Relaxed structures from a DFT study of monolayer WS2 on a polar monolayer of α-In2Se3-type Al2Se3; 2×2 on √3×√3 cells, rotated by 30°, the polar layer strained to fit

They can include metastable forms, forms that only their symmetry keeps from distorting, and reference structures, such as a clean host or a free molecule. Many lattices were held, and may come from another functional.

A free-standing sheet (2 S and 1 W atoms), relaxed in r2SCAN+rVV10 with the lattice free:
3
Lattice="2.7482 -1.5867 0 2.7482 1.5867 0 0 0 18" pbc="T T F"
S 0 0 7.435
W 1.832 0 9
S 0 0 10.565

A free-standing sheet (2 S and 1 W atoms), relaxed in rev-vdW-DF2 with the lattice free:
3
Lattice="2.7455 -1.5851 0 2.7455 1.5851 0 0 0 18" pbc="T T F"
S 0 0 7.422
W 1.83 0 9
S 0 0 10.578

A free-standing sheet (2 Al and 3 Se atoms), relaxed in rev-vdW-DF2:
5
Lattice="3.1702 -1.8303 0 3.1702 1.8303 0 0 0 21" pbc="T T F"
Se 0 0 7.312
Al 2.113 0 8.5
Se 2.113 0 10.819
Al 4.227 0 12.421
Se 0 0 13.684

A free-standing sheet (6 Al, 8 S, 9 Se and 4 W atoms), loosely relaxed in rev-vdW-DF2:
27
Lattice="5.4909 -3.1702 0 5.4909 3.1702 0 0 0 27" pbc="T T F"
Se 7.32 -2.113 7.024
Se 5.492 1.057 7.024
Se 9.152 1.056 7.024
Al 0 0 8.214
Al 3.661 0 8.211
Al 7.321 0 8.213
Se 0 0 10.535
Se 3.661 0 10.529
Se 7.321 0 10.535
Al 1.83 -1.057 12.135
Al 5.491 -1.057 12.135
Al 3.661 2.114 12.135
Se 3.66 -2.109 13.401
Se 1.834 1.055 13.401
Se 5.487 1.054 13.401
S 6.399 -1.581 16.81
S 3.661 0 16.801
S 9.151 -0.008 16.81
S 6.413 1.589 16.81
W 2.749 -1.586 18.386
W 0 0 18.388
W 5.49 0.004 18.386
W 2.742 1.582 18.386
S 6.403 -1.583 19.966
S 3.661 0 19.965
S 9.151 -0.003 19.966
S 6.409 1.586 19.966

A free-standing sheet (6 Al, 8 S, 9 Se and 4 W atoms), loosely relaxed in rev-vdW-DF2:
27
Lattice="5.4909 -3.1702 0 5.4909 3.1702 0 0 0 27" pbc="T T F"
Se 0 0 7.004
Se 3.661 0 7.011
Se 7.321 0 7.005
Al 5.493 -1.058 8.195
Al 9.152 -1.054 8.195
Al 7.319 2.112 8.195
Se 1.831 -1.057 10.515
Se 5.491 -1.056 10.515
Se 3.66 2.113 10.515
Al 7.316 -2.111 12.117
Al 5.496 1.06 12.117
Al 9.152 1.051 12.117
Se 0 0 13.392
Se 3.661 0 13.366
Se 7.321 0 13.39
S 6.406 -1.585 16.807
S 3.661 0 16.821
S 9.152 0 16.807
S 6.406 1.586 16.807
W 8.236 -1.584 18.39
W 0 0 18.388
W 5.492 0 18.39
W 8.236 1.584 18.39
S 6.406 -1.586 19.968
S 3.661 0 19.969
S 9.152 0 19.968
S 6.406 1.586 19.968

A free-standing sheet (6 Al, 8 S, 9 Se and 4 W atoms), relaxed in r2SCAN+rVV10:
27
Lattice="5.4963 -3.1733 0 5.4963 3.1733 0 0 0 27" pbc="T T F"
Se 1.833 -1.058 7.043
Se 5.496 -1.057 7.043
Se 3.664 2.115 7.043
Al 7.328 -2.115 8.199
Al 5.497 1.058 8.199
Al 9.161 1.057 8.199
Se 7.326 -2.114 10.496
Se 5.499 1.059 10.496
Se 9.161 1.055 10.496
Al 0 0 12.104
Al 3.664 0 12.083
Al 7.328 0 12.102
Se 1.84 -1.054 13.333
Se 5.489 -1.053 13.333
Se 3.664 2.107 13.333
S 6.419 -1.59 16.828
S 3.664 0 16.822
S 9.16 0.007 16.828
S 6.406 1.583 16.828
W 2.746 -1.585 18.391
W 0 0 18.392
W 5.496 -0.003 18.391
W 2.751 1.588 18.391
S 6.415 -1.588 19.957
S 3.664 0 19.956
S 9.16 0.003 19.957
S 6.41 1.585 19.957

A free-standing sheet (6 Al, 8 S, 9 Se and 4 W atoms), loosely relaxed in rev-vdW-DF2:
27
Lattice="5.4909 -3.1702 0 5.4909 3.1702 0 0 0 27" pbc="T T F"
Se 1.831 -1.057 7.013
Se 5.49 -1.056 7.013
Se 3.661 2.113 7.013
Al 0 0 8.276
Al 3.661 0 8.277
Al 7.321 0 8.276
Se 7.32 -2.113 9.878
Se 5.492 1.057 9.878
Se 9.152 1.056 9.878
Al 7.32 -2.113 12.198
Al 5.492 1.058 12.198
Al 9.152 1.056 12.198
Se 1.834 -1.055 13.388
Se 5.488 -1.054 13.388
Se 3.66 2.11 13.388
S 6.413 -1.589 16.825
S 3.661 0 16.817
S 9.151 0.008 16.825
S 6.399 1.581 16.825
W 2.743 -1.582 18.402
W 0 0 18.404
W 5.49 -0.004 18.402
W 2.749 1.586 18.402
S 6.409 -1.586 19.981
S 3.661 0 19.981
S 9.151 0.003 19.981
S 6.404 1.583 19.981

A free-standing sheet (6 Al, 8 S, 9 Se and 4 W atoms), loosely relaxed in rev-vdW-DF2:
27
Lattice="5.4909 -3.1702 0 5.4909 3.1702 0 0 0 27" pbc="T T F"
Se 0 0 6.998
Se 3.661 0 7.003
Se 7.321 0 6.998
Al 7.32 -2.113 8.264
Al 5.492 1.058 8.264
Al 9.152 1.055 8.264
Se 5.493 -1.058 9.866
Se 9.152 -1.054 9.866
Se 7.319 2.112 9.866
Al 5.498 -1.061 12.185
Al 9.152 -1.048 12.185
Al 7.314 2.11 12.185
Se 0 0 13.387
Se 3.661 0 13.352
Se 7.321 0 13.385
S 6.406 -1.586 16.816
S 3.661 0 16.829
S 9.152 0 16.816
S 6.406 1.585 16.816
W 8.236 -1.584 18.399
W 0 0 18.397
W 5.492 0 18.399
W 8.236 1.584 18.399
S 6.406 -1.586 19.977
S 3.661 0 19.978
S 9.152 0 19.977
S 6.406 1.586 19.977

A free-standing sheet (6 Al, 8 S, 9 Se and 4 W atoms), relaxed in r2SCAN+rVV10:
27
Lattice="5.4963 -3.1733 0 5.4963 3.1733 0 0 0 27" pbc="T T F"
Se 7.328 -2.115 7.04
Se 5.497 1.058 7.04
Se 9.161 1.057 7.04
Al 1.832 -1.058 8.275
Al 5.497 -1.058 8.275
Al 3.664 2.116 8.275
Se 0 0 9.88
Se 3.664 0 9.869
Se 7.328 0 9.879
Al 0 0 12.179
Al 3.664 0 12.164
Al 7.328 0 12.177
Se 3.664 -2.108 13.328
Se 1.839 1.054 13.328
Se 5.49 1.053 13.328
S 6.406 -1.583 16.833
S 3.664 0 16.826
S 9.16 -0.007 16.833
S 6.418 1.59 16.833
W 2.751 -1.588 18.396
W 0 0 18.397
W 5.496 0.003 18.396
W 2.746 1.585 18.396
S 6.41 -1.585 19.961
S 3.664 0 19.96
S 9.16 -0.003 19.961
S 6.415 1.588 19.961

A free-standing sheet (6 Al, 8 S, 9 Se and 4 W atoms), relaxed in rev-vdW-DF2:
27
Lattice="5.4909 -3.1702 0 5.4909 3.1702 0 0 0 27" pbc="T T F"
Se 1.831 -1.056 7.025
Se 5.49 -1.056 7.025
Se 3.661 2.113 7.025
Al 7.32 -2.113 8.213
Al 5.492 1.057 8.213
Al 9.152 1.056 8.213
Se 7.318 -2.112 10.534
Se 5.494 1.059 10.534
Se 9.152 1.053 10.534
Al 0 0 12.143
Al 3.661 0 12.121
Al 7.321 0 12.141
Se 1.839 -1.053 13.401
Se 5.483 -1.052 13.401
Se 3.66 2.104 13.401
S 6.412 -1.588 16.809
S 3.661 0 16.802
S 9.151 0.007 16.809
S 6.4 1.581 16.809
W 2.743 -1.583 18.386
W 0 0 18.387
W 5.49 -0.004 18.386
W 2.749 1.586 18.386
S 6.409 -1.586 19.965
S 3.661 0 19.964
S 9.151 0.003 19.965
S 6.404 1.583 19.965

A free-standing sheet (6 Al, 8 S, 9 Se and 4 W atoms), relaxed in rev-vdW-DF2:
27
Lattice="5.4909 -3.1702 0 5.4909 3.1702 0 0 0 27" pbc="T T F"
Se 7.321 -2.113 7.016
Se 5.491 1.057 7.016
Se 9.152 1.056 7.016
Al 1.83 -1.057 8.28
Al 5.491 -1.057 8.28
Al 3.661 2.114 8.28
Se 0 0 9.887
Se 3.661 0 9.874
Se 7.321 0 9.885
Al 0 0 12.208
Al 3.661 0 12.191
Al 7.321 0 12.206
Se 3.66 -2.105 13.391
Se 1.838 1.053 13.391
Se 5.484 1.052 13.391
S 6.4 -1.581 16.82
S 3.661 0 16.813
S 9.151 -0.008 16.82
S 6.413 1.589 16.82
W 2.749 -1.586 18.398
W 0 0 18.399
W 5.49 0.004 18.398
W 2.743 1.583 18.398
S 6.403 -1.583 19.977
S 3.661 0 19.976
S 9.151 -0.003 19.977
S 6.409 1.586 19.977

A free-standing sheet (2 S and 1 W atoms), relaxed in optB86b-vdW with the lattice free:
3
Lattice="2.7439 -1.5842 0 2.7439 1.5842 0 0 0 18" pbc="T T F"
S 0 0 7.421
W 1.829 0 9
S 0 0 10.579

A free-standing sheet (2 Al and 3 Se atoms), relaxed in optB86b-vdW:
5
Lattice="3.1684 -1.8293 0 3.1684 1.8293 0 0 0 21" pbc="T T F"
Se 0 0 7.311
Al 2.112 0 8.501
Se 2.112 0 10.82
Al 4.225 0 12.421
Se 0 0 13.685

A free-standing sheet (6 Al, 8 S, 9 Se and 4 W atoms), relaxed in optB86b-vdW:
27
Lattice="5.4878 -3.1684 0 5.4878 3.1684 0 0 0 27" pbc="T T F"
Se 1.83 -1.056 7.02
Se 5.487 -1.056 7.02
Se 3.658 2.112 7.02
Al 7.316 -2.112 8.21
Al 5.489 1.057 8.21
Al 9.146 1.055 8.21
Se 7.314 -2.111 10.53
Se 5.491 1.058 10.53
Se 9.146 1.053 10.53
Al 0 0 12.139
Al 3.659 0 12.117
Al 7.317 0 12.137
Se 1.838 -1.052 13.397
Se 5.48 -1.051 13.397
Se 3.658 2.103 13.397
S 6.409 -1.588 16.814
S 3.659 0 16.807
S 9.146 0.007 16.814
S 6.396 1.58 16.814
W 2.741 -1.582 18.392
W 0 0 18.393
W 5.487 -0.004 18.392
W 2.747 1.585 18.392
S 6.405 -1.585 19.971
S 3.659 0 19.97
S 9.146 0.003 19.971
S 6.4 1.582 19.971

A free-standing sheet (6 Al, 8 S, 9 Se and 4 W atoms), relaxed in optB86b-vdW:
27
Lattice="5.4878 -3.1684 0 5.4878 3.1684 0 0 0 27" pbc="T T F"
Se 3.659 -2.113 7.011
Se 1.829 1.056 7.011
Se 5.488 1.057 7.011
Al 1.829 -1.056 8.276
Al 5.488 -1.056 8.276
Al 3.659 2.113 8.276
Se 0 0 9.882
Se 3.659 0 9.869
Se 7.317 0 9.88
Al 0 0 12.202
Al 3.659 0 12.186
Al 7.317 0 12.2
Se 3.658 -2.104 13.388
Se 1.837 1.053 13.388
Se 5.481 1.051 13.388
S 6.396 -1.58 16.825
S 3.659 0 16.818
S 9.146 -0.008 16.825
S 6.409 1.588 16.825
W 2.747 -1.585 18.403
W 0 0 18.405
W 5.487 0.004 18.403
W 2.741 1.582 18.403
S 6.4 -1.582 19.983
S 3.659 0 19.982
S 9.146 -0.003 19.983
S 6.405 1.585 19.983
